Relaxed structures from a DFT study of interstitial H next to interstitial H in SiC (F-43m)

They can include metastable forms and reference structures, such as a clean host or a free molecule. Learned potentials proposed many of the starting structures, and made any amorphous part.

A periodic cell (C128H2Si128, charge +2), relaxed in HSE06:
258
Lattice="-8.6979 8.6979 8.6979 8.6979 -8.6979 8.6979 8.6979 8.6979 -8.6979" pbc="T T T"
Si 8.671 6.532 -6.499
C 7.602 5.432 -5.43
C 11.957 5.435 -5.434
C 9.78 7.612 -5.433
C 7.604 9.786 -5.435
Si 4.349 8.68 -4.351
Si 8.696 4.347 -4.345
Si 6.517 6.519 -4.344
Si 10.87 6.524 -4.343
C 3.261 3.261 -3.261
C 7.61 3.261 -3.262
C 11.959 3.263 -3.263
C 5.434 5.434 -3.26
C 9.784 5.435 -3.263
C 3.261 7.607 -3.26
C 7.61 7.606 -3.263
C 5.436 9.772 -3.265
C 3.273 12.026 -3.194
H 4.168 12.497 -2.73
Si 4.351 2.18 -2.176
Si 8.699 2.175 -2.176
Si 13.044 2.175 -2.176
Si 2.174 4.348 -2.175
Si 6.523 4.347 -2.174
Si 10.872 4.349 -2.175
Si 4.349 6.516 -2.172
Si 8.699 6.519 -2.173
Si 2.17 8.678 -2.171
Si 6.535 8.68 -2.167
Si 4.385 10.749 -2.105
C 3.259 1.089 -1.088
C 7.612 1.087 -1.086
C 11.958 1.088 -1.088
C 16.3 1.093 -1.092
C 5.438 3.26 -1.084
C 9.785 3.262 -1.088
C 3.262 5.434 -1.086
C 7.61 5.434 -1.087
C 5.436 7.606 -1.084
C 3.247 9.759 -1.063
C 5.454 11.922 -1.098
C 1.079 11.97 -1.064
Si 4.347 0.013 -0.008
Si 8.7 0 0
Si 17.368 0.025 0.009
Si 2.172 2.181 0.001
Si 6.527 2.175 0.002
Si 10.871 2.174 -0.006
Si 4.35 4.347 0.001
Si 8.697 4.348 -0.003
Si 2.175 6.518 0
Si 6.526 6.517 0.004
Si 4.355 8.673 0.022
Si 2.167 10.863 0.017
Si 4.404 12.963 0.031
Si 2.01 15.315 0.093
C 11.959 -1.084 1.091
C 16.302 -1.085 1.09
C 1.082 1.09 1.088
C 5.435 1.082 1.086
C 9.788 1.09 1.091
C 14.132 1.087 1.083
C 3.262 3.26 1.087
C 7.617 3.261 1.094
C 11.959 3.263 1.083
C 1.088 5.434 1.084
C 5.438 5.433 1.09
C 9.782 5.437 1.083
C 3.259 7.602 1.094
C 7.611 7.608 1.088
C 1.083 9.783 1.09
C 5.439 9.78 1.09
C 3.261 11.949 1.091
C 1.062 14.124 1.103
Si 4.346 -2.182 2.188
Si 8.699 -2.174 2.174
Si 2.163 0.017 2.192
Si 6.525 -0.001 2.173
Si 10.871 -0.001 2.173
Si 15.213 0.002 2.177
Si -0.004 2.18 2.177
Si 4.349 2.176 2.174
Si 8.702 2.173 2.178
Si 13.047 2.173 2.156
Si 2.176 4.349 2.173
Si 6.524 4.347 2.177
Si 10.868 4.352 2.154
Si 0.007 6.526 2.167
Si 4.349 6.516 2.179
Si 8.696 6.523 2.172
Si 2.174 8.694 2.179
Si 6.527 8.691 2.18
Si -0.004 10.871 2.178
Si 4.355 10.859 2.189
Si 2.178 13.042 2.188
C 14.134 3.258 3.248
C 7.612 -3.26 3.262
C 11.958 -3.263 3.262
C 5.435 -1.088 3.256
C 9.788 -1.083 3.264
C 14.132 -1.091 3.261
C 3.263 1.089 3.263
C 7.615 1.09 3.264
C 11.974 1.095 3.27
C 1.088 3.26 3.26
C 5.437 3.26 3.262
C 9.808 3.272 3.282
C -1.079 5.435 3.252
C 3.26 5.433 3.263
C 7.615 5.436 3.265
C 1.087 7.61 3.261
C 5.435 7.608 3.262
C -1.088 9.785 3.262
C 3.26 9.782 3.264
C 1.086 11.959 3.26
Si 8.699 -4.35 4.349
Si 13.044 -4.35 4.349
Si 6.526 -2.173 4.349
Si 10.871 -2.18 4.348
Si 8.702 0.004 4.347
Si -2.17 2.174 4.349
Si 6.521 2.174 4.349
Si 10.879 2.156 4.33
Si 0.009 4.35 4.343
Si 4.347 4.347 4.349
Si -2.147 6.537 4.324
Si 2.175 6.522 4.348
Si 6.517 6.522 4.348
Si 0.004 8.701 4.346
Si -2.174 10.875 4.348
Si 4.351 -4.35 4.354
Si -0.004 0.003 4.354
Si 4.349 0 4.35
Si 2.175 2.177 4.351
Si 8.691 4.351 4.353
Si 4.348 8.694 4.351
Si 2.175 10.871 4.351
C 7.61 -5.436 5.435
C 5.438 -3.259 5.434
C 9.784 -3.263 5.436
C 3.262 -1.087 5.434
C 7.617 -1.08 5.435
C 1.088 1.086 5.435
C 5.437 1.088 5.434
C 9.808 1.108 5.446
C -1.081 3.256 5.43
C 3.261 3.262 5.436
C 7.612 3.265 5.439
C -3.245 5.425 5.399
C 1.087 5.435 5.435
C 5.434 5.436 5.436
C 9.778 5.458 5.447
C -1.085 7.612 5.435
C 3.26 7.609 5.436
C 7.601 7.617 5.433
C -3.262 9.786 5.436
C 1.087 9.786 5.436
C 5.432 9.787 5.435
Si -4.295 6.555 6.441
Si 8.697 -6.519 6.521
Si 6.523 -4.348 6.521
Si 4.35 -2.173 6.522
Si 8.697 -2.178 6.522
Si 2.176 -0.001 6.523
Si 6.524 0.002 6.521
Si 0.009 2.169 6.524
Si 4.347 2.174 6.521
Si 8.69 2.179 6.526
Si -2.145 4.339 6.514
Si 2.175 4.349 6.524
Si 6.513 4.349 6.523
Si 0.006 6.525 6.52
Si 4.345 6.523 6.523
Si 8.663 6.536 6.521
Si -2.167 8.707 6.519
Si 2.174 8.698 6.522
Si 6.513 8.702 6.522
Si 10.785 4.392 6.568
C 5.434 -5.434 7.608
C 9.784 -5.437 7.609
C 3.262 -3.26 7.608
C 7.61 -3.262 7.608
C 1.088 -1.09 7.608
C 5.438 -1.084 7.608
C 9.782 -1.091 7.611
C -1.079 1.078 7.609
C 3.26 1.089 7.607
C 7.614 1.091 7.61
C 1.087 3.261 7.61
C 5.434 3.261 7.61
C -5.357 5.428 7.602
C -1.089 5.432 7.607
C 3.26 5.437 7.611
C 7.602 5.439 7.613
C -3.264 7.604 7.602
C 1.086 7.611 7.611
C 5.432 7.612 7.61
C 9.76 7.627 7.6
H -5.057 6.181 8.365
Si 6.517 -6.518 8.694
Si 4.349 -4.346 8.69
Si 8.699 -4.347 8.694
Si 2.175 -2.174 8.692
Si 6.526 -2.171 8.691
Si 0.007 -0.008 8.7
Si 4.349 0.005 8.691
Si 8.696 -0.002 8.697
Si -2.147 2.149 8.712
Si 2.175 2.174 8.697
Si 6.517 2.174 8.696
Si 0.006 4.346 8.699
Si 4.345 4.349 8.697
Si 8.663 4.347 8.71
Si -2.166 6.52 8.695
Si 2.174 6.524 8.698
Si 6.51 6.527 8.701
Si 4.345 8.698 8.695
C 7.61 -5.437 9.781
C 5.436 -3.258 9.78
C 3.259 -1.08 9.777
C 7.611 -1.087 9.782
C 1.087 1.087 9.784
C 5.435 1.088 9.782
C -1.085 3.261 9.786
C 3.26 3.262 9.784
C 7.601 3.259 9.792
C -3.264 5.427 9.778
C 1.086 5.437 9.785
C 5.432 5.436 9.786
C -5.453 7.61 9.784
C -1.089 7.609 9.783
Si 4.355 -2.152 10.847
Si 6.535 -4.341 10.854
Si 2.174 0.004 10.868
Si 6.527 0.006 10.865
Si 0.004 2.172 10.876
Si 4.348 2.177 10.869
Si -2.167 4.345 10.881
Si 2.174 4.348 10.872
Si 6.513 4.348 10.877
Si 4.344 6.52 10.872
C 3.247 -3.238 11.933
C 1.083 -1.084 11.957
C 5.439 -1.084 11.954
C -1.088 1.088 11.96
C 3.26 1.09 11.956
C -3.262 3.262 11.96
C 1.087 3.261 11.96
C 5.432 3.26 11.961
Si 4.386 -4.279 12.922
Si 2.167 -2.157 13.038
Si -0.004 0.004 13.045
Si 4.355 0.014 13.034
Si -2.174 2.173 13.049
Si 2.175 2.177 13.046
C 3.261 -1.083 14.124
C 1.087 1.086 14.133
Si 2.178 0.014 15.216

A periodic cell (C128H2Si128), relaxed in HSE06:
258
Lattice="-8.6979 8.6979 8.6979 8.6979 -8.6979 8.6979 8.6979 8.6979 -8.6979" pbc="T T T"
C 7.609 7.612 -7.611
Si 8.694 6.527 -6.523
Si 6.524 8.697 -6.523
C 7.607 5.438 -5.437
C 5.436 7.611 -5.436
Si 6.522 6.523 -4.35
Si 4.35 8.697 -4.348
C 11.958 3.264 -3.261
C 5.435 5.432 -3.265
C 9.788 5.433 -3.268
C 3.263 7.611 -3.261
C 7.612 7.609 -3.263
C 5.438 9.784 -3.259
C 3.262 11.959 -3.261
Si 13.04 2.182 -2.154
Si 2.174 4.349 -2.174
Si 6.523 4.327 -2.196
Si 10.874 4.347 -2.177
Si 4.348 6.519 -2.178
Si 8.704 6.515 -2.187
Si 6.525 8.695 -2.175
Si 4.349 10.873 -2.173
Si 2.174 13.047 -2.174
C 3.261 1.087 -1.087
C 7.607 1.086 -1.086
C 11.953 1.085 -1.08
C 1.089 3.263 -1.085
C 5.435 3.258 -1.091
C 9.79 3.251 -1.093
C 3.262 5.436 -1.087
C 7.623 5.395 -1.127
C 1.088 7.612 -1.086
C 5.443 7.601 -1.088
C 3.26 9.784 -1.09
Si 6.531 6.458 -0.062
Si 0.002 0.001 0.002
Si 4.348 0.001 0
Si 8.694 0 0.003
Si 13.047 -0.002 0.001
Si 2.175 2.175 0.001
Si 6.521 2.172 -0.001
Si 10.873 2.169 0.003
Si 4.347 4.345 -0.003
Si 8.708 4.33 -0.01
Si 0 4.351 0.001
Si 2.174 6.524 0.001
Si 4.346 8.692 -0.007
Si 2.171 10.875 -0.002
C 7.751 7.443 0.946
C 5.396 9.829 1.041
C 3.26 -1.085 1.086
C 7.609 -1.086 1.089
C 11.959 -1.088 1.089
C 1.088 1.088 1.089
C 5.435 1.087 1.088
C 9.783 1.086 1.09
C 14.138 1.084 1.087
C 11.972 3.249 1.087
C -1.087 3.263 1.089
C 3.262 3.261 1.088
C 7.613 3.259 1.085
C 1.088 5.436 1.088
C 5.442 5.434 1.08
C 9.824 5.395 1.075
C -1.088 7.612 1.088
C 3.261 7.614 1.089
C 1.082 9.787 1.081
C 3.24 11.982 1.081
C 1.079 14.142 1.086
H 7.043 7.844 1.654
Si 4.347 -2.172 2.173
Si 8.7 -2.171 2.176
Si 13.047 -2.174 2.175
Si 2.174 0.002 2.175
Si 6.522 0 2.175
Si 10.873 0 2.176
Si 0 2.175 2.175
Si 4.349 2.175 2.175
Si 8.698 2.172 2.176
Si 13.054 2.167 2.175
Si -2.175 4.348 2.176
Si 2.173 4.348 2.175
Si 6.527 4.346 2.171
Si 10.893 4.327 2.175
Si -0.002 6.521 2.175
Si 4.345 6.519 2.168
Si 8.759 6.458 2.166
Si 2.159 8.7 2.175
Si -0.002 10.874 2.172
Si 4.312 10.911 2.185
Si 2.162 13.059 2.174
Si 6.181 9.065 2.517
C 3.253 -3.252 3.26
C 7.616 -3.254 3.263
C 11.96 -3.26 3.262
C 1.084 -1.084 3.262
C 5.436 -1.086 3.261
C 9.787 -1.085 3.263
C -1.088 1.088 3.262
C 3.262 1.088 3.262
C 7.61 1.087 3.262
C 11.962 1.086 3.263
C -3.26 3.259 3.263
C 1.086 3.261 3.262
C 5.437 3.263 3.26
C 9.788 3.258 3.263
C -1.089 5.435 3.262
C 3.26 5.434 3.26
C 7.618 5.434 3.256
C -3.263 7.611 3.261
C 1.082 7.605 3.262
C 5.4 7.575 3.297
C 9.785 7.601 3.254
C -1.087 9.782 3.258
C 3.208 9.793 3.267
C 1.078 11.967 3.26
H 5.324 9.903 3.374
Si 2.172 -2.17 4.346
Si 10.873 -2.173 4.35
Si -0.001 0.002 4.349
Si 4.351 0.001 4.347
Si 8.698 0.001 4.35
Si 2.175 2.176 4.349
Si 6.523 2.175 4.349
Si -0.001 4.348 4.35
Si 4.349 4.35 4.348
Si -2.175 6.524 4.348
Si -0.002 8.696 4.349
Si -2.176 10.865 4.342
Si -0.004 13.047 4.345
Si 4.342 -4.327 4.356
Si 8.699 -4.343 4.352
Si 6.524 -2.172 4.351
Si -2.174 2.174 4.35
Si 10.874 2.172 4.351
Si -4.347 4.347 4.351
Si 8.701 4.345 4.351
Si 2.171 6.522 4.351
Si 6.529 6.519 4.352
Si 4.314 8.712 4.383
Si 2.154 10.879 4.355
C 11.958 -5.437 5.435
C 5.437 -3.252 5.444
C 9.788 -3.258 5.438
C 3.266 -1.086 5.432
C 7.611 -1.085 5.438
C 1.088 1.088 5.436
C 5.436 1.088 5.435
C 9.784 1.087 5.436
C -1.088 3.261 5.437
C 3.261 3.263 5.436
C 7.61 3.261 5.436
C -3.262 5.438 5.435
C 1.085 5.434 5.437
C 5.437 5.434 5.437
C 9.784 5.436 5.436
C -1.089 7.61 5.436
C 7.608 7.614 5.437
C -3.264 9.784 5.433
C 1.079 9.782 5.442
C -1.088 11.947 5.424
C 7.616 -5.414 5.457
C 3.243 7.606 5.455
C 5.43 9.793 5.49
Si 8.699 -6.521 6.527
Si 6.523 -4.337 6.535
Si 4.351 -2.17 6.525
Si 8.698 -2.172 6.525
Si 2.183 -0.001 6.515
Si 6.523 0.002 6.524
Si 10.871 0.001 6.523
Si 0.001 2.176 6.523
Si 4.349 2.176 6.523
Si 8.697 2.175 6.523
Si 2.174 4.35 6.524
Si 6.522 4.348 6.525
Si -2.176 4.353 6.522
Si -4.35 6.525 6.522
Si -0.002 6.524 6.524
Si 4.347 6.522 6.526
Si 8.697 6.524 6.524
Si -6.523 8.698 6.524
Si -2.176 8.698 6.522
Si 2.164 8.697 6.533
Si 6.522 8.7 6.539
Si -4.351 10.87 6.521
Si -0.004 10.867 6.522
C 7.616 -7.609 7.616
C 5.438 -5.429 7.619
C 3.268 -3.265 7.607
C 7.612 -3.254 7.618
C 1.103 -1.096 7.594
C 5.436 -1.084 7.613
C -1.086 1.085 7.612
C 3.261 1.088 7.61
C 7.609 1.088 7.61
C -3.263 3.268 7.607
C 1.086 3.263 7.612
C 5.435 3.261 7.611
C 9.782 3.263 7.608
C -5.439 5.44 7.608
C -1.089 5.437 7.611
C 3.261 5.434 7.613
C 7.609 5.436 7.61
C -3.263 7.613 7.609
C 1.08 7.61 7.617
C 5.435 7.605 7.616
Si 6.525 -6.522 8.699
Si 4.352 -4.348 8.702
Si 2.187 -2.183 8.691
Si 6.523 -2.171 8.702
Si 0.029 0.003 8.668
Si 4.349 0.002 8.698
Si 8.695 0.001 8.696
Si -2.172 2.185 8.69
Si 2.175 2.176 8.696
Si 6.522 2.175 8.698
Si 4.348 4.348 8.699
Si -4.353 4.355 8.696
Si -0.001 4.352 8.699
Si 8.696 4.351 8.697
Si -6.526 6.526 8.697
Si -2.176 6.527 8.696
Si 2.173 6.524 8.699
Si 6.522 6.521 8.7
C 5.436 -3.26 9.788
C 3.262 -1.089 9.784
C 1.085 1.085 9.783
C 5.435 1.088 9.785
C -1.091 3.266 9.788
C 3.26 3.261 9.786
C 7.609 3.263 9.784
C -3.264 5.444 9.78
C 1.087 5.437 9.786
C 5.435 5.435 9.787
Si 4.35 -2.175 10.874
Si 2.175 -0.003 10.87
Si 6.523 -0.001 10.871
Si 0.007 2.185 10.869
Si 4.347 2.174 10.871
Si 6.522 4.348 10.872
Si -2.177 4.368 10.874
Si 2.175 4.353 10.873
C 3.265 -3.266 11.96
C -1.042 1.131 11.999
C 3.259 1.086 11.958
C -3.269 3.319 11.966
C 1.09 3.268 11.96
C 5.434 3.259 11.958
Si 2.177 -2.179 13.048
Si 0.007 -0.006 13.05
Si 4.347 -0.001 13.045
Si 2.173 2.175 13.046
Si 4.347 4.347 13.044
Si -2.186 2.214 13.083
C 3.26 -1.087 14.132
C 1.089 1.086 14.135
C 1.086 -1.086 16.308

A periodic cell (C128H2Si128, charge +2), relaxed in DD-r2SCAN (15.3% exact exchange):
258
Lattice="-8.6886 8.6886 8.6886 8.6886 -8.6886 8.6886 8.6886 8.6886 -8.6886" pbc="T T T"
Si 8.66 6.526 -6.489
C 7.594 5.427 -5.423
C 11.944 5.43 -5.428
C 5.428 7.6 -5.43
C 9.769 7.605 -5.426
C 7.596 9.777 -5.428
Si 4.342 4.343 -4.343
Si 8.687 4.343 -4.34
Si 6.51 6.513 -4.338
Si 4.344 8.671 -4.345
C 3.257 3.258 -3.257
C 7.602 3.257 -3.258
C 11.946 3.26 -3.259
C 5.428 5.428 -3.255
C 9.774 5.43 -3.258
C 3.258 7.599 -3.256
C 7.602 7.599 -3.258
C 5.43 9.762 -3.26
C 3.265 12.011 -3.193
H 4.166 12.464 -2.74
Si 4.347 2.178 -2.173
Si 8.69 2.173 -2.173
Si 13.03 2.173 -2.173
Si 2.172 4.344 -2.172
Si 6.517 4.343 -2.171
Si 10.861 4.344 -2.172
Si 4.344 6.509 -2.168
Si 8.69 6.512 -2.17
Si 2.168 8.669 -2.168
Si 6.529 8.671 -2.163
Si 4.382 10.737 -2.1
C 3.256 1.088 -1.086
C 7.604 1.086 -1.084
C 11.945 1.087 -1.087
C 16.282 1.093 -1.09
C 1.085 3.258 -1.087
C 5.433 3.257 -1.083
C 9.774 3.259 -1.087
C 3.259 5.428 -1.084
C 7.602 5.428 -1.085
C 1.084 7.599 -1.085
C 5.431 7.598 -1.082
C 3.244 9.749 -1.062
C 5.449 11.909 -1.096
C 1.078 11.957 -1.064
Si 4.342 0.014 -0.007
Si 8.69 0 0
Si 17.348 0.027 0.01
Si 2.169 2.179 0.001
Si 6.519 2.172 0.002
Si 10.859 2.172 -0.005
Si 4.346 4.343 0.002
Si 8.688 4.343 -0.003
Si 2.173 6.511 0.001
Si 6.519 6.51 0.005
Si -0.001 8.687 0
Si 4.351 8.664 0.023
Si 2.165 10.853 0.018
Si 4.4 12.951 0.03
Si 2.001 15.307 0.102
C 3.241 -1.085 1.087
C 11.947 -1.083 1.09
C 16.284 -1.083 1.09
C 1.08 1.09 1.088
C 5.429 1.081 1.086
C 9.777 1.089 1.09
C 14.117 1.087 1.083
C 3.259 3.257 1.087
C 7.608 3.258 1.093
C 11.946 3.26 1.083
C 1.088 5.428 1.084
C 5.432 5.428 1.09
C 9.772 5.431 1.083
C -1.085 7.604 1.084
C 3.256 7.594 1.094
C 7.604 7.6 1.088
C 1.083 9.773 1.089
C 5.433 9.769 1.09
C 3.259 11.938 1.09
C 1.061 14.11 1.103
Si 4.342 -2.18 2.186
Si 8.69 -2.172 2.173
Si 2.16 0.019 2.192
Si 6.518 -0.001 2.171
Si 10.859 -0.002 2.171
Si 15.196 0.003 2.176
Si -0.004 2.179 2.176
Si 4.344 2.174 2.172
Si 8.692 2.17 2.176
Si 13.033 2.171 2.155
Si 2.174 4.344 2.172
Si 6.517 4.342 2.175
Si 10.856 4.348 2.153
Si 0.008 6.519 2.165
Si 4.345 6.509 2.178
Si 8.687 6.516 2.171
Si 2.172 8.685 2.177
Si 6.521 8.682 2.179
Si 4.35 10.848 2.187
Si -0.004 10.86 2.176
Si 2.176 13.029 2.187
C 14.119 3.256 3.246
C -1.077 5.43 3.249
C 7.604 -3.256 3.259
C 11.945 -3.259 3.259
C 5.429 -1.087 3.254
C 9.777 -1.082 3.261
C 3.259 1.088 3.261
C 7.606 1.088 3.261
C 11.96 1.093 3.266
C 1.087 3.257 3.257
C 5.431 3.257 3.259
C 9.797 3.268 3.278
C 3.257 5.427 3.26
C 7.606 5.43 3.262
C 1.086 7.602 3.258
C 5.429 7.6 3.26
C -1.086 9.776 3.259
C 3.257 9.772 3.261
C -3.262 11.946 3.26
C 1.086 11.947 3.257
Si 8.69 -4.345 4.346
Si 6.519 -2.17 4.345
Si 10.859 -2.178 4.344
Si 4.344 0 4.346
Si 8.692 0.003 4.343
Si -2.168 2.173 4.346
Si 2.172 2.175 4.347
Si 6.514 2.172 4.344
Si 10.866 2.152 4.324
Si 0.009 4.346 4.339
Si 4.342 4.343 4.345
Si 8.681 4.347 4.349
Si -2.144 6.531 4.319
Si 2.173 6.516 4.344
Si 6.511 6.515 4.344
Si 0.004 8.692 4.342
Si 4.343 8.685 4.347
Si -2.171 10.864 4.344
Si 2.173 10.86 4.347
Si 4.347 -4.345 4.35
Si 2.169 -2.171 4.351
Si -0.004 0.003 4.351
C 7.602 -5.43 5.43
C 5.433 -3.255 5.429
C 9.774 -3.259 5.431
C 3.259 -1.086 5.429
C 7.608 -1.079 5.43
C 1.087 1.085 5.43
C 5.431 1.087 5.429
C 9.797 1.106 5.44
C -1.08 3.253 5.425
C 3.257 3.259 5.431
C 7.604 3.261 5.434
C -3.239 5.42 5.393
C 1.086 5.43 5.43
C 5.428 5.43 5.431
C 9.767 5.452 5.441
C -1.083 7.604 5.429
C 3.257 7.602 5.431
C 7.593 7.609 5.428
C -3.258 9.776 5.431
C 1.086 9.776 5.43
C 5.427 9.776 5.43
Si -4.288 6.547 6.435
Si 8.687 -6.512 6.515
Si 6.517 -4.343 6.515
Si 4.346 -2.17 6.515
Si 8.688 -2.175 6.515
Si 2.174 -0.001 6.517
Si 6.517 0.002 6.515
Si 0.009 2.167 6.518
Si 4.342 2.172 6.515
Si 8.681 2.176 6.519
Si -2.141 4.335 6.507
Si 2.173 4.345 6.517
Si 6.506 4.344 6.517
Si 0.006 6.518 6.514
Si 4.34 6.516 6.517
Si 8.654 6.528 6.515
Si -6.512 8.703 6.512
Si -2.164 8.698 6.512
Si 2.172 8.688 6.516
Si 6.506 8.693 6.516
Si 10.774 4.388 6.56
C 5.428 -5.428 7.6
C 3.259 -3.257 7.6
C 7.602 -3.258 7.601
C 1.088 -1.089 7.601
C 5.432 -1.083 7.6
C -1.077 1.076 7.602
C 3.257 1.088 7.6
C 7.606 1.09 7.602
C 1.086 3.258 7.602
C 5.428 3.258 7.602
C -5.345 5.413 7.586
C -1.088 5.427 7.599
C 3.257 5.431 7.604
C 7.593 5.434 7.606
C -3.261 7.596 7.594
C 1.085 7.603 7.604
C 5.426 7.604 7.603
C 9.749 7.619 7.594
H -5.088 6.175 8.347
Si 6.51 -6.51 8.685
Si 4.344 -4.341 8.681
Si 8.69 -4.342 8.685
Si 2.173 -2.172 8.683
Si 6.519 -2.168 8.682
Si 0.008 -0.008 8.692
Si 4.345 0.005 8.682
Si -2.144 2.147 8.703
Si 2.173 2.172 8.688
Si 6.511 2.172 8.688
Si 0.006 4.342 8.69
Si 4.34 4.344 8.688
Si 8.654 4.342 8.701
Si -2.164 6.513 8.686
Si 2.172 6.517 8.689
Si 6.503 6.52 8.692
Si 4.34 8.689 8.686
C 7.602 -5.43 9.771
C 5.431 -3.254 9.77
C 3.256 -1.079 9.767
C 1.086 1.086 9.775
C 5.429 1.087 9.772
C -1.083 3.257 9.777
C 3.257 3.259 9.774
C 7.593 3.256 9.781
C -3.261 5.422 9.769
C 1.085 5.431 9.775
C 5.426 5.43 9.776
C -1.088 7.601 9.773
Si 6.529 -4.336 10.843
Si 4.351 -2.149 10.836
Si 2.172 0.004 10.857
Si 6.521 0.006 10.854
Si 0.004 2.17 10.865
Si 4.343 2.175 10.858
Si -2.164 4.34 10.87
Si 2.172 4.343 10.861
Si 6.506 4.343 10.865
Si 4.34 6.514 10.861
C 3.244 -3.234 11.921
C 1.083 -1.083 11.946
C 5.434 -1.082 11.941
C -1.086 1.086 11.948
C 3.257 1.088 11.944
C -3.258 3.258 11.948
C 1.086 3.258 11.948
Si 4.382 -4.273 12.909
Si 2.165 -2.155 13.026
Si -0.004 0.004 13.032
Si 4.35 0.014 13.021
Si -2.171 2.171 13.036
Si 2.173 2.175 13.032
C 3.259 -1.082 14.11
C 1.086 1.084 14.12
